Relaxed crystal structures

HfNb5C4 (C2/m), relaxed in r2SCAN:
{"group": "C2/m", "cell": {"a": 13.793, "b": 3.156, "c": 6.337, "beta": 104.3}, "sites": [["Hf", "2a", 0, 0, 0], ["Nb", "2c", 0, 0, 0.5], ["Nb", "4i", 0.332, 0, 0.6741], ["Nb", "4i", 0.3348, 0, 0.1543], ["C", "4i", 0.1693, 0, 0.088], ["C", "4i", 0.4956, 0, 0.7403]]}

Hf4FeC3 (P63/mmc), relaxed in r2SCAN:
{"group": "P6_3/mmc", "cell": {"a": 3.271, "c": 23.99}, "sites": [["Hf", "4f", "1/3", "2/3", 0.0547], ["Hf", "4e", 0, 0, 0.165], ["Fe", "2c", "1/3", "2/3", 0.25], ["C", "2a", 0, 0, 0], ["C", "4f", "2/3", "1/3", 0.113]]}

K2HfTiTe4 (P2/m), no spin, relaxed in r2SCAN:
{"group": "P2/m", "cell": {"a": 7.149, "b": 4.143, "c": 8.582, "beta": 106.24}, "sites": [["Hf", "1a", 0, 0, 0], ["Ti", "1e", 0.5, 0.5, 0], ["K", "1g", 0.5, 0, 0.5], ["K", "1f", 0, 0.5, 0.5], ["Te", "2m", 0.7271, 0, 0.196], ["Te", "2n", 0.238, 0.5, 0.1999]]}

KTlHfTiTe4 (P2/m), relaxed in r2SCAN:
{"group": "P2/m", "cell": {"a": 7.252, "b": 4.196, "c": 8.547, "beta": 106.65}, "sites": [["Hf", "1a", 0, 0, 0], ["Ti", "1e", 0.5, 0.5, 0], ["Tl", "1g", 0.5, 0, 0.5], ["K", "1f", 0, 0.5, 0.5], ["Te", "2m", 0.7319, 0, 0.1969], ["Te", "2n", 0.2344, 0.5, 0.2001]]}

K3MgHf2Ti2Te10 (P-1), relaxed in r2SCAN:
{"group": "P-1", "cell": {"a": 7.075, "b": 8.801, "c": 10.889, "alpha": 85.17, "beta": 71.16, "gamma": 73.69}, "sites": [["K", "1a", 0, 0, 0], ["K", "2i", 0.2094, 0.001, 0.5994], ["Mg", "1e", 0.5, 0.5, 0], ["Hf", "2i", 0.1075, 0.5002, 0.8051], ["Ti", "2i", 0.2727, 0.5016, 0.4072], ["Te", "2i", 0.0399, 0.3007, 0.3964], ["Te", "2i", 0.1618, 0.6922, 0.2123], ["Te", "2i", 0.2325, 0.2973, 0.9991], ["Te", "2i", 0.3786, 0.6938, 0.7898], ["Te", "2i", 0.4381, 0.316, 0.5966]]}

Na5Hf3Ti4Te14 (R-3m), relaxed in r2SCAN:
{"group": "R-3m", "cell": {"a": 4.05, "c": 155.727}, "sites": [["Na", "3a", 0, 0, 0], ["Na", "6c", 0, 0, 0.3818], ["Na", "6c", 0, 0, 0.7635], ["Ti", "6c", 0, 0, 0.691], ["Ti", "6c", 0, 0, 0.0728], ["Hf", "6c", 0, 0, 0.4557], ["Hf", "3b", 0, 0, 0.5], ["Te", "6c", 0, 0, 0.3472], ["Te", "6c", 0, 0, 0.0347], ["Te", "6c", 0, 0, 0.7291], ["Te", "6c", 0, 0, 0.4166], ["Te", "6c", 0, 0, 0.111], ["Te", "6c", 0, 0, 0.7999], ["Te", "6c", 0, 0, 0.1556]]}

Li5Hf3Ti4Te14 (P-3m1), relaxed in r2SCAN:
{"group": "P-3m1", "cell": {"a": 4.01, "c": 48.628}, "sites": [["Li", "1a", 0, 0, 0], ["Li", "2c", 0, 0, 0.1415], ["Li", "2c", 0, 0, 0.2815], ["Ti", "2c", 0, 0, 0.0708], ["Ti", "2c", 0, 0, 0.2123], ["Hf", "2c", 0, 0, 0.3575], ["Hf", "1b", 0, 0, 0.5], ["Te", "2d", "1/3", "2/3", 0.0372], ["Te", "2d", "2/3", "1/3", 0.1044], ["Te", "2d", "1/3", "2/3", 0.1788], ["Te", "2d", "2/3", "1/3", 0.2462], ["Te", "2d", "1/3", "2/3", 0.3206], ["Te", "2d", "2/3", "1/3", 0.3925], ["Te", "2d", "1/3", "2/3", 0.4643]]}

K5Hf3Ti4Te14 (P-3m1), relaxed in r2SCAN:
{"group": "P-3m1", "cell": {"a": 4.119, "c": 55.213}, "sites": [["K", "1a", 0, 0, 0], ["K", "2d", "1/3", "2/3", 0.1483], ["K", "2d", "2/3", "1/3", 0.2956], ["Ti", "2d", "2/3", "1/3", 0.0742], ["Ti", "2c", 0, 0, 0.2224], ["Hf", "2d", "1/3", "2/3", 0.3736], ["Hf", "1b", 0, 0, 0.5], ["Te", "2d", "1/3", "2/3", 0.0455], ["Te", "2c", 0, 0, 0.1029], ["Te", "2d", "2/3", "1/3", 0.1938], ["Te", "2d", "1/3", "2/3", 0.2513], ["Te", "2c", 0, 0, 0.3421], ["Te", "2d", "2/3", "1/3", 0.4035], ["Te", "2d", "1/3", "2/3", 0.4694]]}

K3Na2Hf3Ti4Te14 (P-3m1), relaxed in r2SCAN:
{"group": "P-3m1", "cell": {"a": 4.09, "c": 53.929}, "sites": [["K", "1a", 0, 0, 0], ["K", "2d", "1/3", "2/3", 0.1523], ["Na", "2d", "2/3", "1/3", 0.2964], ["Ti", "2d", "2/3", "1/3", 0.0761], ["Ti", "2c", 0, 0, 0.2284], ["Hf", "2d", "1/3", "2/3", 0.3702], ["Hf", "1b", 0, 0, 0.5], ["Te", "2d", "1/3", "2/3", 0.0467], ["Te", "2c", 0, 0, 0.1057], ["Te", "2d", "2/3", "1/3", 0.199], ["Te", "2d", "1/3", "2/3", 0.2582], ["Te", "2c", 0, 0, 0.3376], ["Te", "2d", "2/3", "1/3", 0.401], ["Te", "2d", "1/3", "2/3", 0.4685]]}

RbNa4Hf3Ti4Te14 (P-3m1), relaxed in r2SCAN:
{"group": "P-3m1", "cell": {"a": 4.067, "c": 53.114}, "sites": [["Rb", "1a", 0, 0, 0], ["Na", "2d", "1/3", "2/3", 0.1518], ["Na", "2d", "2/3", "1/3", 0.2929], ["Ti", "2d", "2/3", "1/3", 0.081], ["Ti", "2c", 0, 0, 0.2229], ["Hf", "2d", "1/3", "2/3", 0.3678], ["Hf", "1b", 0, 0, 0.5], ["Te", "2d", "1/3", "2/3", 0.0509], ["Te", "2c", 0, 0, 0.1114], ["Te", "2d", "2/3", "1/3", 0.1927], ["Te", "2d", "1/3", "2/3", 0.2534], ["Te", "2c", 0, 0, 0.3345], ["Te", "2d", "2/3", "1/3", 0.3993], ["Te", "2d", "1/3", "2/3", 0.4678]]}
